Relaxed surfaces of ZnIr6Al5 (P4/mmm)

Miller indices refer to the conventional cell with roughly a = 3.0 Å, c = 18.0 Å. A slab's termination, or an adsorbate's site, needn't be the most stable one. Unless it was free, the lattice is the bulk crystal's, which may come from another functional.

A (001) slab (5 Al, 6 Ir and 1 Zn atoms), relaxed in RPBE with the first 9 atoms held:
12
Lattice="3.0318 0 0 0 3.0318 0 0 0 30.9536" pbc="T T F"
Zn 0 0 5.94
Ir 1.516 1.516 7.467
Al 0 0 8.911
Ir 1.516 1.516 10.501
Al 0 0 11.975
Ir 1.516 1.516 13.514
Al 0 0 15.023
Ir 1.516 1.516 16.531
Al 0 0 18.071
Ir 1.516 1.516 19.514
Al 0 0 21.166
Ir 1.516 1.516 22.443

A (001) slab with H added as an adsorbate (20 Al, 1 H, 24 Ir and 4 Zn atoms), relaxed in RPBE with the first 36 atoms held:
49
Lattice="6.0637 0 0 0 6.0637 0 0 0 30.9536" pbc="T T F"
Zn 0 0 5.94
Zn 3.032 0 5.94
Zn 0 3.032 5.94
Zn 3.032 3.032 5.94
Ir 1.516 1.516 7.467
Ir 4.548 1.516 7.467
Ir 1.516 4.548 7.467
Ir 4.548 4.548 7.467
Al 0 0 8.911
Al 3.032 0 8.911
Al 0 3.032 8.911
Al 3.032 3.032 8.911
Ir 1.516 1.516 10.501
Ir 4.548 1.516 10.501
Ir 1.516 4.548 10.501
Ir 4.548 4.548 10.501
Al 0 0 11.975
Al 3.032 0 11.975
Al 0 3.032 11.975
Al 3.032 3.032 11.975
Ir 1.516 1.516 13.514
Ir 4.548 1.516 13.514
Ir 1.516 4.548 13.514
Ir 4.548 4.548 13.514
Al 0 0 15.023
Al 3.032 0 15.023
Al 0 3.032 15.023
Al 3.032 3.032 15.023
Ir 1.516 1.516 16.531
Ir 4.548 1.516 16.531
Ir 1.516 4.548 16.531
Ir 4.548 4.548 16.531
Al 0 0 18.071
Al 3.032 0 18.071
Al 0 3.032 18.071
Al 3.032 3.032 18.071
Ir 1.516 1.512 19.513
Ir 4.548 1.512 19.516
Ir 1.516 4.552 19.513
Ir 4.548 4.552 19.516
Al 3.06 0 21.18
Al 6.036 0 21.18
Al 0.042 3.032 21.158
Al 2.99 3.032 21.158
Ir 1.516 1.498 22.431
Ir 1.516 4.566 22.431
Ir 4.548 1.58 22.488
Ir 4.548 4.484 22.488
H 4.548 0 23.373

A (001) slab with H added as an adsorbate (20 Al, 1 H, 24 Ir and 4 Zn atoms), relaxed in RPBE with the first 36 atoms held:
49
Lattice="6.0637 0 0 0 6.0637 0 0 0 30.9536" pbc="T T F"
Zn 0 0 5.94
Zn 3.032 0 5.94
Zn 0 3.032 5.94
Zn 3.032 3.032 5.94
Ir 1.516 1.516 7.467
Ir 4.548 1.516 7.467
Ir 1.516 4.548 7.467
Ir 4.548 4.548 7.467
Al 0 0 8.911
Al 3.032 0 8.911
Al 0 3.032 8.911
Al 3.032 3.032 8.911
Ir 1.516 1.516 10.501
Ir 4.548 1.516 10.501
Ir 1.516 4.548 10.501
Ir 4.548 4.548 10.501
Al 0 0 11.975
Al 3.032 0 11.975
Al 0 3.032 11.975
Al 3.032 3.032 11.975
Ir 1.516 1.516 13.514
Ir 4.548 1.516 13.514
Ir 1.516 4.548 13.514
Ir 4.548 4.548 13.514
Al 0 0 15.023
Al 3.032 0 15.023
Al 0 3.032 15.023
Al 3.032 3.032 15.023
Ir 1.516 1.516 16.531
Ir 4.548 1.516 16.531
Ir 1.516 4.548 16.531
Ir 4.548 4.548 16.531
Al 0 0 18.071
Al 3.032 0 18.071
Al 0 3.032 18.071
Al 3.032 3.032 18.071
Ir 1.516 1.516 19.505
Ir 4.548 1.516 19.521
Ir 1.516 4.548 19.521
Ir 4.548 4.548 19.526
Al 0.029 0.029 21.17
Al 3.002 0.031 21.173
Al 0.031 3.002 21.173
Al 3 3 21.175
Ir 4.55 1.516 22.447
Ir 1.516 4.55 22.447
Ir 4.547 4.547 22.391
Ir 1.513 1.513 22.554
H 1.511 1.511 24.166

A (001) slab with OH added as an adsorbate (20 Al, 1 H, 24 Ir, 1 O and 4 Zn atoms), relaxed in RPBE with the first 36 atoms held:
50
Lattice="6.0637 0 0 0 6.0637 0 0 0 30.9536" pbc="T T F"
Ir 1.516 1.516 5.985
Ir 4.548 1.516 5.985
Ir 1.516 4.548 5.985
Ir 4.548 4.548 5.985
Al 0 0 7.267
Al 3.032 0 7.267
Al 0 3.032 7.267
Al 3.032 3.032 7.267
Ir 1.516 1.516 8.908
Ir 4.548 1.516 8.908
Ir 1.516 4.548 8.908
Ir 4.548 4.548 8.908
Al 0 0 10.382
Al 3.032 0 10.382
Al 0 3.032 10.382
Al 3.032 3.032 10.382
Ir 1.516 1.516 11.922
Ir 4.548 1.516 11.922
Ir 1.516 4.548 11.922
Ir 4.548 4.548 11.922
Al 0 0 13.431
Al 3.032 0 13.431
Al 0 3.032 13.431
Al 3.032 3.032 13.431
Ir 1.516 1.516 14.939
Ir 4.548 1.516 14.939
Ir 1.516 4.548 14.939
Ir 4.548 4.548 14.939
Al 0 0 16.479
Al 3.032 0 16.479
Al 0 3.032 16.479
Al 3.032 3.032 16.479
Ir 1.516 1.516 17.953
Ir 4.548 1.516 17.953
Ir 1.516 4.548 17.953
Ir 4.548 4.548 17.953
Al 3.029 3.043 19.56
Al 0.002 3.066 19.56
Al 0.002 6.03 19.56
Al 3.029 6.053 19.56
Ir 1.509 1.516 20.937
Ir 4.552 1.516 20.927
Ir 1.547 4.548 21.049
Ir 4.515 4.548 21.039
Zn 6.056 0.021 22.482
Zn 6.056 3.011 22.482
Zn 3.043 0.076 22.652
Zn 3.043 2.956 22.652
O 3.155 1.516 24.152
H 2.4 1.516 24.766

A (001) slab with OH added as an adsorbate (20 Al, 1 H, 24 Ir, 1 O and 4 Zn atoms), relaxed in RPBE with the first 36 atoms held:
50
Lattice="6.0637 0 0 0 6.0637 0 0 0 30.9536" pbc="T T F"
Zn 0 0 5.94
Zn 3.032 0 5.94
Zn 0 3.032 5.94
Zn 3.032 3.032 5.94
Ir 1.516 1.516 7.467
Ir 4.548 1.516 7.467
Ir 1.516 4.548 7.467
Ir 4.548 4.548 7.467
Al 0 0 8.911
Al 3.032 0 8.911
Al 0 3.032 8.911
Al 3.032 3.032 8.911
Ir 1.516 1.516 10.501
Ir 4.548 1.516 10.501
Ir 1.516 4.548 10.501
Ir 4.548 4.548 10.501
Al 0 0 11.975
Al 3.032 0 11.975
Al 0 3.032 11.975
Al 3.032 3.032 11.975
Ir 1.516 1.516 13.514
Ir 4.548 1.516 13.514
Ir 1.516 4.548 13.514
Ir 4.548 4.548 13.514
Al 0 0 15.023
Al 3.032 0 15.023
Al 0 3.032 15.023
Al 3.032 3.032 15.023
Ir 1.516 1.516 16.531
Ir 4.548 1.516 16.531
Ir 1.516 4.548 16.531
Ir 4.548 4.548 16.531
Al 0 0 18.071
Al 3.032 0 18.071
Al 0 3.032 18.071
Al 3.032 3.032 18.071
Ir 1.535 1.516 19.511
Ir 4.528 1.516 19.511
Ir 1.535 4.548 19.531
Ir 4.528 4.548 19.531
Al 0 0.027 21.08
Al 0 3.003 21.078
Al 3.032 3.11 21.249
Al 3.032 5.981 21.25
Ir 1.516 1.514 22.41
Ir 4.547 1.514 22.41
Ir 1.354 4.543 22.493
Ir 4.71 4.543 22.493
O 0 4.59 24.217
H 0 3.703 24.621

A (001) slab with OH added as an adsorbate (20 Al, 1 H, 24 Ir, 1 O and 4 Zn atoms), relaxed in RPBE with the first 36 atoms held:
50
Lattice="6.0637 0 0 0 6.0637 0 0 0 30.9536" pbc="T T F"
Zn 0 0 5.94
Zn 3.032 0 5.94
Zn 0 3.032 5.94
Zn 3.032 3.032 5.94
Ir 1.516 1.516 7.467
Ir 4.548 1.516 7.467
Ir 1.516 4.548 7.467
Ir 4.548 4.548 7.467
Al 0 0 8.911
Al 3.032 0 8.911
Al 0 3.032 8.911
Al 3.032 3.032 8.911
Ir 1.516 1.516 10.501
Ir 4.548 1.516 10.501
Ir 1.516 4.548 10.501
Ir 4.548 4.548 10.501
Al 0 0 11.975
Al 3.032 0 11.975
Al 0 3.032 11.975
Al 3.032 3.032 11.975
Ir 1.516 1.516 13.514
Ir 4.548 1.516 13.514
Ir 1.516 4.548 13.514
Ir 4.548 4.548 13.514
Al 0 0 15.023
Al 3.032 0 15.023
Al 0 3.032 15.023
Al 3.032 3.032 15.023
Ir 1.516 1.516 16.531
Ir 4.548 1.516 16.531
Ir 1.516 4.548 16.531
Ir 4.548 4.548 16.531
Al 0 0 18.071
Al 3.032 0 18.071
Al 0 3.032 18.071
Al 3.032 3.032 18.071
Ir 1.516 1.516 19.533
Ir 4.548 1.516 19.515
Ir 1.516 4.548 19.515
Ir 4.547 4.547 19.517
Al 0.025 0.025 21.161
Al 3.006 0.027 21.163
Al 0.027 3.007 21.163
Al 3.003 3.004 21.168
Ir 4.548 1.517 22.433
Ir 1.516 4.549 22.432
Ir 4.547 4.548 22.384
Ir 1.513 1.515 22.559
O 1.411 1.411 24.529
H 2.005 2.074 24.926
